Relaxed structures: In0.25Ga0.75As0.3125Sb0.6875/In0.25Al0.75As0.25Sb0.75 on InAs(001)

Each layer is strained to the substrate's lattice, and an alloy is one quasirandom cell.

A superlattice of the two layers (Al17As14Ga17In14Sb34), relaxed in r2SCAN:
96
Lattice="8.6069 0 0 0 8.6069 0 0 0 36.6981" pbc="T T T"
Ga 4.335 4.306 0.576
Ga 4.33 8.6 0.6
Ga 8.596 4.316 0.727
In 8.567 8.59 0.739
As 6.32 8.59 2.084
Sb 2.193 4.281 2.182
Sb 6.427 4.319 2.163
Sb 2.269 0.015 2.279
In 6.415 2.023 3.737
Ga 2.184 6.428 3.721
Ga 2.2 2.173 3.798
In 6.427 6.585 3.762
Sb 0.124 6.491 5.349
Sb 0.09 2.11 5.377
Sb 4.185 6.482 5.376
Sb 4.226 2.12 5.455
Ga 0.052 4.314 6.858
Ga 4.278 4.342 6.856
Ga 0.172 8.59 6.969
Ga 4.162 8.561 6.975
Sb 6.446 4.402 8.312
Sb 6.46 8.501 8.322
Sb 2.189 4.305 8.437
As 2.178 8.583 8.462
Ga 2.26 2.038 9.85
In 6.336 2.152 9.913
Ga 2.175 6.543 9.909
Ga 6.437 6.449 9.962
As 0.021 6.431 11.234
Sb 0.114 2.195 11.329
As 4.28 6.495 11.322
As 4.176 2.105 11.41
Ga 4.203 4.326 12.639
Ga 0.101 4.439 12.674
Ga 4.309 8.581 12.794
In 8.54 8.497 12.872
Sb 6.452 4.315 13.998
Sb 2.154 4.359 14.335
As 6.313 8.602 14.255
Sb 2.23 8.574 14.452
In 6.448 2.161 15.757
In 6.414 6.451 15.755
Ga 2.144 2.181 15.879
Ga 2.18 6.442 15.969
Sb 4.236 2.272 17.447
Sb 0.052 2.235 17.479
Sb 0.02 6.39 17.463
Sb 4.274 6.362 17.499
In 4.384 0.024 19.056
In 8.497 -0.001 19.142
Al 0.097 4.327 19.126
Al 4.202 4.309 19.119
As 2.176 4.403 20.548
Sb 6.429 4.286 20.583
As 6.394 0.015 20.749
Sb 2.179 8.528 20.696
Al 6.343 2.082 22.12
In 2.238 2.277 22.142
Al 2.267 6.332 22.124
Al 6.338 6.521 22.07
As 4.33 6.432 23.546
Sb 8.583 6.438 23.519
Sb 8.506 2.155 23.65
As 4.404 2.157 23.657
Al 4.359 4.32 24.941
Al 4.333 8.576 24.942
Al 8.563 4.336 25.11
Al 8.589 8.563 25.106
Sb 2.195 4.379 26.5
Sb 2.195 8.52 26.523
Sb 6.416 4.316 26.611
Sb 6.422 8.599 26.644
In 2.157 2.146 28.169
Al 6.449 2.191 28.183
Al 2.166 6.448 28.153
Al 6.446 6.424 28.177
Sb 0 6.379 29.714
Sb 4.306 6.38 29.697
Sb 4.385 2.237 29.805
Sb 8.527 2.239 29.832
Al 4.222 4.347 31.364
Al 0.08 4.351 31.436
In 4.424 8.576 31.38
In 8.464 8.574 31.448
As 2.201 4.411 32.794
Sb 6.402 4.329 32.885
Sb 2.176 8.514 32.966
As 6.403 8.589 33.112
Al 6.324 2.108 34.401
In 2.269 2.28 34.388
Al 2.291 6.32 34.401
Al 6.33 6.5 34.446
Sb 0.02 6.355 35.802
As 4.396 2.158 35.947
Sb 8.52 2.247 35.859
As 4.299 6.436 35.891
